Relaxed structures from a DFT study of interstitial H near the interface of amorphous HfO2 on amorphous InGaZn4O7

They can include metastable forms and reference structures, such as a clean host or a free molecule. Learned potentials proposed many of the starting structures, and made any amorphous part.

A periodic cell (Ga11HHf40In11O157Zn44, charge +1), relaxed in r2SCAN:
264
Lattice="11 0 0 0 11 0 0 0 26.5684" pbc="T T T"
O 4.369 8.582 0.131
O 2.925 6.448 0.646
O 10.939 7.09 0.57
In 1.52 2.494 0.799
O 6.749 8.945 0.929
O 9.706 9.475 0.906
Zn 0.147 10.776 1.035
Zn 7.32 7.087 1.131
O 6.158 5.524 1.321
Zn 5.885 1.771 1.423
O 1.306 4.443 1.441
Zn 2.835 8.345 1.445
O 1.835 9.939 1.51
O 5.16 10.956 1.528
In 7.974 10.489 1.592
O 10.873 1.569 1.991
Zn 4.41 6.002 1.964
Zn 3.313 0.029 2.149
Zn 10.167 7.918 2.196
O 7.801 1.428 2.297
O 2.638 1.844 2.447
Zn 5.521 9.124 2.529
O 5.415 3.21 2.595
Ga 9.309 2.345 2.739
O 8.907 4.112 2.657
Zn 6.934 4.343 2.687
O 8.419 7.24 2.788
O 4.217 7.782 2.867
Zn 1.463 5.146 3.192
O 3.443 5.398 3.601
O 0.121 6.488 3.647
O 7.039 9.941 3.587
Zn 0.987 1.821 3.684
In 3.735 3.197 3.728
O 10.256 9.151 3.922
O 3.994 10.559 4.005
In 9.053 5.689 4.109
Zn 5.787 0.235 4.375
O 1.716 3.502 4.426
Zn 8.206 8.664 4.439
O 9.963 1.864 4.487
O 7.103 4.864 4.614
Ga 3.613 7.024 4.597
O 2.189 8.336 4.575
Zn 10.143 10.929 4.695
Ga 0.406 7.934 4.77
O 5.024 2.046 5.032
O 1.273 0.287 5.082
Ga 2.737 10.016 5.161
Zn 6.366 3.347 5.45
O 8.283 7.183 5.667
O 5.052 7.367 5.697
Zn 1.058 4.668 5.902
O 10.061 4.944 5.851
Zn 9.569 3.051 6.075
Zn 6.535 6.131 6.071
O 8.908 10.399 6.098
O 2.386 6.08 6.254
O 6.014 10.837 6.384
Ga 1.186 1.334 6.634
O 0.101 7.925 6.582
O 7.774 2.413 6.721
Zn 5.374 8.974 6.716
Zn 4.678 1.294 6.768
Ga 7.696 0.499 6.922
O 0.459 2.976 6.925
O 5.362 4.494 6.861
O 3.295 9.476 6.879
In 9.48 6.552 7.309
Zn 10.194 9.56 7.345
O 2.858 1.122 7.394
Zn 3.723 5.29 7.454
Zn 2.01 7.661 7.535
O 0.131 0.275 7.726
O 7.647 5.509 7.954
O 6.361 8.336 8.326
In 6.602 3.641 8.39
O 5.242 2.013 8.506
Ga 2.678 10.451 8.459
O 7.729 0.268 8.741
Zn 0.659 3.87 8.709
O 10.688 5.546 8.726
O 9.401 8.388 8.74
O 3.514 6.891 8.831
O 2.621 4.144 8.864
O 1.499 9.064 8.866
Zn 3.329 2.357 9.195
Zn 4.648 8.358 9.418
Ga 0.271 0.918 9.458
Zn 5.795 0.526 9.585
In 6.743 6.454 9.567
O 4.235 10.256 9.564
O 2.078 0.772 9.831
In 7.712 9.339 9.79
O 10.751 2.594 9.87
O 5.361 4.892 10.004
In 10.924 8.924 10.269
Zn 8.297 1.36 10.413
O 7.385 3.119 10.39
In 3.31 5.492 10.421
O 10.141 10.875 10.413
Ga 10.283 5.89 10.456
O 6.085 7.995 10.836
O 8.431 6.118 10.861
O 4.049 2.145 11.053
O 0.535 7.103 11.057
O 6.938 10.992 11.095
Zn 5.588 3.363 11.337
In 3.395 0.025 11.496
O 8.941 8.87 11.502
Zn 8.411 4.27 11.629
O 10.416 4.553 11.747
Zn 10.801 2.633 11.832
O 1.652 9.828 11.911
O 2.274 4.621 12.068
O 3.737 6.902 12.07
Zn 2.101 7.97 12.056
O 9.101 1.616 12.276
Zn 9.382 10.627 12.255
Zn 2.739 2.691 12.439
Zn 8.266 7.375 12.505
Ga 5.181 7.988 12.527
O 4.745 9.774 12.539
Zn 0.58 5.543 13.025
Zn 6.396 10.794 12.95
O 5.149 4.057 13.122
O 0.992 1.82 13.151
O 6.518 7.072 13.443
O 3.726 0.974 13.463
Zn 1.054 10.834 13.545
O 8.173 4.127 13.561
Zn 3.505 5.194 13.561
O 6.529 1.643 13.742
O 1.391 7.262 13.702
Ga 8.257 2.284 13.822
O 9.556 6.687 13.812
O 10.227 10.024 13.902
Zn 6.455 5.103 14.021
Zn 10.707 8.156 14.304
O 7.186 9.638 14.331
O 2.981 3.262 14.387
O 10.996 4.363 14.649
Zn 4.065 10.375 14.644
Hf 4.83 2.313 14.662
O 4.494 8.392 14.735
O 2.067 10.051 15.032
O 9.273 1.504 15.132
Hf 1.158 2.82 15.06
Hf 9.275 5.313 15.287
O 3.143 5.937 15.348
Hf 2.555 7.869 15.337
Hf 8.79 10.313 15.441
Hf 6.539 7.907 15.523
O 7.275 5.937 15.625
O 4.808 0.788 16.028
O 5.211 3.885 15.951
O 0.624 7.904 16.089
O 8.517 8.337 16.115
O 8.257 3.769 16.194
O 0.715 1.382 16.337
O 7.641 0.434 16.679
O 10.291 10.03 16.748
O 2.035 3.581 16.798
O 5.3 6.559 16.985
O 5.906 9.118 17.037
Hf 1.327 10.378 17.036
Hf 8.861 2.108 17.142
Hf 3.552 4.922 17.075
O 9.783 5.982 17.09
O 2.903 8.828 17.136
Hf 6.668 4.685 17.358
Hf 10.213 7.95 17.515
Hf 5.846 0.102 17.686
O 10.316 3.434 18.056
Hf 4.458 7.983 18.172
O 2.137 0.683 18.292
Hf 1.137 2.393 18.308
O 7.313 2.783 18.255
O 3.002 6.33 18.414
O 10.119 0.931 18.518
O 4.946 4.286 18.463
O 7.675 5.804 18.749
O 0.572 9.195 18.651
O 8.779 8.528 18.945
O 4.659 9.931 18.955
O 7.333 0.154 19.138
O 5.118 1.54 19.224
Hf 9.589 5.08 19.175
O 0.166 6.628 19.186
O 2.303 3.834 19.286
H 10.353 1.393 19.366
Hf 9.106 10.438 19.709
O 5.56 7.395 19.828
Hf 4.199 3.293 20.074
Hf 1.758 5.659 20.155
Hf 7.16 1.986 20.309
O 8.632 3.592 20.332
Hf 7.596 7.559 20.281
O 0.507 2.012 20.394
Hf 1.103 8.89 20.524
Hf 4.346 0.019 20.575
O 2.386 10.394 20.72
O 10.888 4.657 20.791
O 2.627 7.54 20.8
O 8.903 1.106 20.862
O 8.905 6.309 20.971
O 10.758 10.332 21.044
O 3.329 1.756 21.135
O 5.908 3.45 21.104
O 3.54 4.982 21.264
O 8.252 9.447 21.305
O 6.109 0.556 21.502
Hf 9.942 2.743 21.588
Hf 4.653 7.313 21.698
Hf 1.55 0.909 21.823
O 4.715 9.415 21.833
O 10.925 7.874 22.029
O 6.673 7.914 22.171
O 1.364 5.81 22.367
Hf 10.145 5.877 22.521
O 7.854 2.543 22.684
O 5.716 5.84 22.674
Hf 6.559 9.987 22.706
O 1.623 3.046 22.825
Hf 9.929 9.813 22.921
O 10.8 1.134 22.962
Hf 6.495 4.032 23.009
O 1.387 9.632 23.002
O 10.256 3.913 23.247
Hf 2.841 4.493 23.163
O 3.591 7.36 23.408
Hf 1.545 7.609 23.444
O 8.237 5.445 23.498
O 8.274 10.844 23.537
O 4.572 3.404 23.604
O 2.47 0.841 23.707
O 8.857 8.205 23.78
Hf 7.08 7.052 24.121
O 5.702 0.566 24.26
Hf 0.419 2.456 24.515
O 10.95 6.702 24.503
O 6.067 8.881 24.509
Hf 7.729 1.445 24.648
Hf 4.052 1.8 24.848
O 2.432 5.652 24.812
O 10.694 9.727 24.845
Zn 9.061 4.124 24.95
O 7.118 3.51 25.003
Hf 1.801 10.387 24.968
O 9.493 2.062 25.169
O 5.581 6.082 25.273
O 2.097 8.381 25.272
O 2.335 2.926 25.435
Hf 3.891 7.127 25.478
Hf 9.833 8.078 25.681
O 10.922 4.105 25.753
O 3.619 10.986 25.802
O 8.165 6.997 25.933
O 0.829 0.883 26.027
Hf 5.534 10.15 26.087
O 7.265 0.355 26.32
Zn 5.856 4.357 26.296
O 5.004 2.584 26.41
Hf 1.068 5.631 26.389

A periodic cell (Ga11HHf40In11O157Zn44, charge +1), relaxed in r2SCAN:
264
Lattice="11 0 0 0 11 0 0 0 26.5684" pbc="T T T"
O 4.384 8.599 0.085
O 2.945 6.45 0.625
O 10.947 7.113 0.575
In 1.486 2.556 0.807
O 6.746 8.956 0.93
O 9.694 9.491 0.935
Zn 0.085 10.828 1.045
Zn 7.324 7.103 1.129
O 1.862 9.99 1.22
O 6.155 5.546 1.325
O 1.301 4.496 1.447
Zn 2.843 8.364 1.39
Zn 5.885 1.795 1.454
O 5.182 10.972 1.531
In 7.957 10.498 1.621
O 10.849 1.595 2.01
Zn 4.399 6.007 1.96
Zn 3.305 0.057 2.061
Zn 10.149 7.918 2.2
O 7.782 1.439 2.324
O 2.616 1.855 2.432
Zn 5.505 9.134 2.523
O 5.403 3.237 2.617
O 8.893 4.13 2.665
Zn 6.92 4.373 2.699
Ga 9.285 2.364 2.766
O 8.403 7.252 2.797
O 4.181 7.806 2.836
Zn 1.451 5.175 3.202
O 3.432 5.416 3.601
O 7.014 9.942 3.597
Zn 0.974 1.837 3.691
In 3.713 3.206 3.727
O 0.101 6.505 3.653
O 10.251 9.171 3.921
O 3.946 10.579 3.949
In 9.037 5.703 4.122
Zn 5.743 0.238 4.363
O 1.7 3.519 4.421
O 9.945 1.877 4.505
Zn 8.191 8.684 4.462
O 7.092 4.871 4.627
Ga 3.596 7.046 4.584
O 2.171 8.355 4.557
Zn 10.128 10.944 4.707
Ga 0.39 7.948 4.776
O 4.996 2.049 5.032
O 1.258 0.302 5.077
Ga 2.726 10.033 5.146
Zn 6.342 3.351 5.448
O 8.268 7.192 5.676
O 5.044 7.385 5.672
Zn 1.042 4.678 5.907
O 10.047 4.953 5.858
Zn 9.55 3.063 6.091
Zn 6.516 6.14 6.079
O 8.885 10.392 6.093
O 2.371 6.091 6.252
O 5.994 10.841 6.37
Ga 1.172 1.341 6.635
O 0.087 7.932 6.584
O 7.755 2.415 6.72
Zn 5.361 8.976 6.72
Zn 4.665 1.297 6.77
Ga 7.675 0.5 6.917
O 0.449 2.985 6.923
O 5.348 4.502 6.861
O 3.288 9.49 6.86
In 9.465 6.557 7.319
Zn 10.179 9.566 7.348
O 2.844 1.126 7.392
Zn 3.707 5.293 7.452
Zn 1.992 7.66 7.539
O 0.108 0.284 7.718
O 7.635 5.511 7.96
O 6.349 8.33 8.324
In 6.592 3.643 8.39
O 5.235 2.014 8.502
Ga 2.675 10.453 8.452
O 7.713 0.264 8.735
Zn 0.649 3.867 8.713
O 10.678 5.542 8.726
O 9.39 8.386 8.736
O 3.501 6.891 8.831
O 2.612 4.141 8.86
O 1.486 9.073 8.852
Zn 3.322 2.355 9.196
Zn 4.644 8.35 9.424
Ga 0.264 0.912 9.455
Zn 5.789 0.53 9.589
In 6.743 6.446 9.586
O 4.231 10.252 9.556
O 2.071 0.77 9.828
In 7.7 9.334 9.787
O 10.738 2.587 9.866
O 5.356 4.883 10.002
In 10.919 8.917 10.268
Zn 8.297 1.357 10.416
O 7.388 3.115 10.39
In 3.305 5.486 10.418
O 10.129 10.868 10.403
Ga 10.281 5.88 10.46
O 6.077 7.991 10.839
O 8.431 6.102 10.873
O 4.062 2.126 11.044
O 0.536 7.097 11.045
O 6.938 10.99 11.094
Zn 5.595 3.355 11.337
In 3.397 0.012 11.493
O 8.935 8.854 11.491
Zn 8.415 4.254 11.648
O 10.423 4.542 11.748
Zn 10.8 2.62 11.829
O 1.656 9.813 11.894
Zn 2.105 7.957 12.047
O 2.281 4.604 12.062
O 3.743 6.887 12.068
Zn 9.371 10.614 12.243
O 9.104 1.605 12.29
Zn 2.757 2.679 12.428
Zn 8.283 7.364 12.523
Ga 5.185 7.973 12.546
O 4.749 9.762 12.537
Zn 6.403 10.78 12.95
Zn 0.574 5.532 13.036
O 1.009 1.799 13.126
O 5.168 4.035 13.124
O 6.528 7.044 13.441
O 3.739 0.961 13.461
Zn 3.524 5.181 13.546
Zn 1.054 10.808 13.538
O 8.187 4.104 13.579
O 1.4 7.245 13.689
O 6.551 1.617 13.767
O 9.56 6.664 13.834
Ga 8.28 2.266 13.858
O 10.232 9.998 13.867
Zn 6.471 5.079 14.034
Zn 10.72 8.136 14.313
O 7.206 9.606 14.308
O 3.002 3.252 14.377
O 0 4.346 14.645
Zn 4.072 10.346 14.629
Hf 4.845 2.287 14.666
O 4.512 8.361 14.72
Hf 1.179 2.807 15.024
O 2.081 10.003 15.009
O 9.3 1.482 15.165
Hf 9.285 5.281 15.322
O 3.164 5.91 15.336
Hf 2.558 7.837 15.334
Hf 8.801 10.307 15.418
Hf 6.547 7.884 15.52
O 7.285 5.918 15.638
O 4.803 0.759 16.033
O 5.22 3.856 15.96
O 0.646 7.808 16.088
O 8.511 8.332 16.124
O 8.269 3.748 16.228
O 0.797 1.342 16.278
O 10.355 9.964 16.631
O 7.628 0.4 16.657
O 2.016 3.569 16.786
O 5.302 6.527 16.993
O 5.905 9.09 17.034
Hf 1.356 10.369 17.022
Hf 3.56 4.885 17.06
O 9.793 5.984 17.116
O 2.912 8.803 17.136
Hf 8.859 2.052 17.212
Hf 6.675 4.665 17.381
Hf 10.201 7.963 17.482
Hf 5.852 0.075 17.682
O 10.307 3.465 18.07
Hf 1.075 2.354 18.238
Hf 4.466 7.951 18.174
O 2.117 0.663 18.317
O 7.301 2.779 18.287
O 10.148 0.926 18.425
O 3.006 6.281 18.415
O 4.93 4.247 18.476
O 0.549 9.215 18.618
O 7.689 5.805 18.753
O 8.818 8.59 18.938
O 4.67 9.904 18.952
O 7.367 0.185 19.121
O 5.101 1.508 19.226
Hf 9.599 5.092 19.188
O 0.201 6.655 19.244
O 2.26 3.76 19.298
Hf 9.197 10.542 19.634
O 5.596 7.411 19.828
H 10.984 1.219 20.015
Hf 4.162 3.23 20.071
Hf 1.78 5.621 20.146
Hf 7.166 1.987 20.313
Hf 7.643 7.617 20.275
O 0.534 1.921 20.422
O 8.615 3.622 20.36
Hf 1.098 8.832 20.463
Hf 4.355 10.988 20.573
O 2.407 10.316 20.745
O 10.895 4.616 20.807
O 2.662 7.522 20.775
O 8.933 1.124 20.873
O 8.952 6.357 20.963
O 10.826 10.347 21.036
O 5.877 3.415 21.115
O 3.326 1.686 21.196
O 3.513 4.913 21.269
O 8.305 9.484 21.302
O 6.13 0.549 21.492
Hf 9.898 2.779 21.638
Hf 4.678 7.341 21.69
O 4.757 9.415 21.843
Hf 1.609 0.767 21.979
O 10.963 7.924 22.048
O 6.716 7.92 22.159
O 1.369 5.832 22.366
Hf 10.165 5.909 22.528
O 7.888 2.577 22.68
O 5.714 5.855 22.664
Hf 6.632 9.988 22.672
O 1.593 3.008 22.808
Hf 9.954 9.859 22.92
O 10.791 1.114 22.98
Hf 6.482 4.048 22.991
O 1.421 9.713 23.089
Hf 2.808 4.462 23.16
O 10.263 3.943 23.275
O 3.613 7.43 23.407
Hf 1.57 7.648 23.45
O 8.249 5.47 23.482
O 8.294 10.874 23.55
O 4.567 3.428 23.617
O 2.445 0.863 23.838
O 8.885 8.23 23.779
Hf 7.111 7.074 24.117
O 5.716 0.625 24.284
Hf 0.426 2.454 24.529
O 10.963 6.721 24.502
O 6.122 8.919 24.49
Hf 7.73 1.462 24.664
O 2.443 5.677 24.781
Hf 4.073 1.841 24.892
O 10.696 9.758 24.882
O 7.12 3.532 24.988
Zn 9.068 4.145 24.955
Hf 1.818 10.383 25.137
O 9.495 2.094 25.178
O 5.611 6.101 25.264
O 2.078 8.353 25.305
O 2.342 2.978 25.438
Hf 3.913 7.123 25.456
Hf 9.847 8.102 25.683
O 3.668 0.029 25.849
O 10.939 4.12 25.768
O 8.178 7.016 25.934
O 0.81 0.941 26.066
Hf 5.57 10.166 26.072
O 7.297 0.365 26.331
Zn 5.881 4.388 26.294
O 5.02 2.628 26.446
Hf 1.081 5.667 26.369

A periodic cell (Ga11HHf40In11O157Zn44, net moment 1 μB), relaxed in r2SCAN:
264
Lattice="11 0 0 0 11 0 0 0 26.5684" pbc="T T T"
O 4.388 8.594 0.124
O 10.941 7.101 0.539
O 2.943 6.452 0.66
In 1.475 2.496 0.842
O 6.766 8.959 0.92
O 9.715 9.483 0.852
Zn 7.34 7.101 1.119
Zn 0.147 10.777 1.057
O 6.175 5.543 1.313
Zn 5.898 1.782 1.44
O 1.875 9.959 1.404
O 1.266 4.457 1.466
Zn 2.869 8.352 1.46
O 5.168 10.967 1.516
In 7.99 10.499 1.587
O 10.855 1.56 2.012
Zn 4.426 5.997 1.978
Zn 3.322 0.045 2.146
Zn 10.167 7.912 2.174
O 7.797 1.436 2.297
O 2.624 1.844 2.469
Zn 5.538 9.13 2.527
O 5.387 3.243 2.564
O 8.899 4.121 2.659
Zn 6.923 4.354 2.696
Ga 9.297 2.356 2.767
O 8.422 7.252 2.776
O 4.234 7.787 2.867
Zn 1.46 5.161 3.215
O 3.442 5.405 3.601
O 0.112 6.508 3.63
O 7.048 9.953 3.577
Zn 0.981 1.832 3.714
In 3.733 3.204 3.744
O 10.263 9.172 3.889
O 3.994 10.566 3.995
In 9.047 5.703 4.113
Zn 5.791 0.241 4.377
O 1.71 3.517 4.434
O 9.958 1.875 4.503
O 2.19 8.349 4.548
Zn 8.213 8.688 4.455
O 7.094 4.875 4.613
Ga 3.608 7.024 4.61
Zn 10.145 10.936 4.705
Ga 0.404 7.952 4.754
O 5.035 2.054 5.025
O 1.269 0.289 5.087
Ga 2.74 10.022 5.159
Zn 6.376 3.357 5.474
O 8.285 7.192 5.663
O 5.06 7.377 5.687
Zn 1.06 4.681 5.915
O 10.064 4.959 5.853
Zn 9.57 3.066 6.097
Zn 6.535 6.139 6.086
O 8.902 10.378 6.09
O 2.4 6.094 6.241
O 6.014 10.844 6.38
Ga 1.184 1.344 6.64
O 0.105 7.933 6.566
O 7.779 2.413 6.726
Zn 5.379 8.979 6.711
Zn 4.681 1.309 6.767
Ga 7.702 0.498 6.918
O 0.462 2.99 6.933
O 5.36 4.5 6.873
O 3.295 9.472 6.874
In 9.482 6.562 7.316
Zn 10.209 9.563 7.349
O 2.858 1.118 7.392
Zn 3.716 5.29 7.47
Zn 2.007 7.667 7.529
O 0.104 0.298 7.72
O 7.653 5.513 7.957
O 6.362 8.332 8.32
In 6.607 3.638 8.401
O 5.234 2.016 8.513
Ga 2.679 10.453 8.455
O 7.727 0.27 8.741
Zn 0.647 3.876 8.722
O 10.688 5.559 8.748
O 9.414 8.39 8.742
O 3.489 6.889 8.839
O 1.481 9.078 8.847
O 2.61 4.144 8.876
Zn 3.326 2.36 9.202
Zn 4.643 8.35 9.39
Ga 0.259 0.922 9.456
Zn 5.795 0.517 9.573
In 6.743 6.441 9.579
O 4.23 10.252 9.567
O 2.067 0.772 9.832
In 7.714 9.332 9.774
O 10.726 2.595 9.877
O 5.344 4.896 10.035
In 10.934 8.921 10.28
Zn 8.287 1.379 10.412
O 7.375 3.128 10.42
In 3.289 5.492 10.438
O 10.135 10.874 10.416
Ga 10.277 5.891 10.48
O 6.063 7.996 10.824
O 8.424 6.116 10.895
O 4.038 2.142 11.066
O 0.525 7.102 11.101
O 6.936 10.997 11.099
Zn 5.571 3.367 11.355
In 3.388 0.016 11.49
O 8.924 8.855 11.502
Zn 8.405 4.266 11.659
Zn 10.79 2.625 11.834
O 10.409 4.55 11.773
O 1.644 9.802 11.895
O 2.263 4.61 12.109
O 3.72 6.878 12.126
Zn 2.083 7.946 12.114
Zn 9.323 10.63 12.22
O 9.088 1.625 12.307
Zn 2.738 2.683 12.456
Zn 8.267 7.372 12.535
Ga 5.18 7.974 12.493
O 4.71 9.75 12.568
Zn 6.351 10.82 12.934
O 0.991 1.802 13.145
Zn 0.578 5.514 13.06
O 5.146 4.037 13.171
O 3.756 0.977 13.47
O 6.491 7.068 13.453
Zn 1.023 10.818 13.495
O 8.18 4.142 13.605
Zn 3.506 5.183 13.589
O 6.551 1.639 13.806
O 1.362 7.24 13.774
Ga 8.277 2.304 13.871
O 9.527 6.699 13.888
O 10.188 10.04 13.869
Zn 6.463 5.107 14.033
Zn 10.69 8.18 14.307
O 7.124 9.63 14.296
O 2.961 3.242 14.434
Zn 4.051 10.361 14.639
Hf 4.829 2.3 14.695
O 10.978 4.35 14.68
O 4.454 8.376 14.8
O 2.065 9.992 14.962
Hf 1.139 2.783 15.065
O 9.317 1.553 15.191
Hf 9.275 5.296 15.349
Hf 8.7 10.396 15.349
O 3.115 5.894 15.397
Hf 2.556 7.825 15.391
Hf 6.481 7.902 15.53
O 7.27 5.952 15.646
O 5.17 3.865 16.009
O 4.749 0.782 16.073
O 0.613 8.093 16.148
O 8.444 8.4 16.103
O 0.875 1.266 16.297
O 8.232 3.794 16.272
O 7.507 0.522 16.541
O 10.183 10.087 16.631
O 1.917 3.54 16.837
Hf 1.21 10.299 16.875
O 5.317 6.586 17.011
O 5.879 9.14 17.04
Hf 3.48 4.808 17.101
O 9.829 6.079 17.127
O 2.861 8.826 17.195
Hf 8.733 2.074 17.258
Hf 6.634 4.736 17.403
Hf 10.037 8.083 17.449
Hf 5.84 0.121 17.695
O 10.298 3.554 18.073
Hf 4.452 7.979 18.194
O 2.09 0.568 18.305
O 10.148 1.065 18.356
Hf 0.924 2.351 18.36
O 7.267 2.91 18.363
O 2.984 6.289 18.377
O 4.907 4.291 18.505
O 0.313 9.411 18.639
O 7.696 5.866 18.76
O 8.732 8.687 18.923
O 7.51 0.347 19.01
O 4.718 9.92 18.988
H 2.21 0.073 19.166
O 5.1 1.509 19.231
Hf 9.58 5.144 19.212
O 2.304 3.78 19.272
O 0.289 6.867 19.366
Hf 9.353 10.63 19.599
O 5.609 7.446 19.831
Hf 4.182 3.234 20.083
Hf 1.841 5.646 20.128
Hf 7.647 7.683 20.3
O 0.684 1.957 20.429
Hf 7.229 2.024 20.379
O 8.689 3.649 20.392
Hf 1.026 8.716 20.383
O 2.386 10.324 20.5
Hf 4.405 10.976 20.617
O 10.972 4.67 20.72
O 2.713 7.576 20.7
O 9.005 1.14 20.886
O 8.983 6.406 20.95
O 5.888 3.444 21.111
O 10.882 10.325 21.056
O 3.362 1.649 21.214
O 3.571 5.004 21.218
O 8.345 9.515 21.291
O 6.2 0.503 21.443
Hf 10.123 2.744 21.508
Hf 4.681 7.358 21.686
Hf 1.591 0.715 21.853
O 4.703 9.439 21.921
O 10.947 7.975 22.068
O 6.704 7.975 22.16
O 1.389 5.907 22.334
Hf 10.194 5.891 22.515
O 5.749 5.881 22.639
O 7.761 2.505 22.668
Hf 6.607 10.015 22.742
Hf 9.882 9.857 22.849
O 10.845 1.155 22.914
O 1.696 3.2 22.899
Hf 6.514 4.06 23.004
O 1.666 9.715 22.988
O 10.283 3.923 23.173
Hf 2.914 4.631 23.154
O 3.577 7.271 23.382
Hf 1.552 7.703 23.45
O 8.271 5.473 23.462
O 4.6 3.464 23.632
O 8.288 10.876 23.568
O 2.355 0.976 23.799
O 8.833 8.252 23.772
Hf 7.1 7.066 24.109
O 5.719 0.574 24.23
Hf 0.522 2.444 24.487
O 10.949 6.714 24.463
O 6.074 8.88 24.513
Hf 7.737 1.497 24.652
O 10.787 9.664 24.722
Hf 4.061 1.861 24.862
Zn 9.13 4.122 24.899
O 2.444 5.649 24.857
O 7.178 3.566 24.993
Hf 1.845 10.41 25.024
O 9.537 2.077 25.084
O 5.593 6.087 25.249
O 2.133 8.383 25.279
Hf 3.899 7.128 25.487
O 2.386 2.911 25.562
Hf 9.846 8.095 25.644
O 10.973 4.099 25.712
O 3.663 0.012 25.773
O 8.182 7.004 25.912
O 0.807 0.874 26.04
Hf 5.56 10.165 26.08
O 7.288 0.369 26.31
Zn 5.907 4.383 26.293
O 5.103 2.584 26.379
Hf 1.081 5.626 26.407
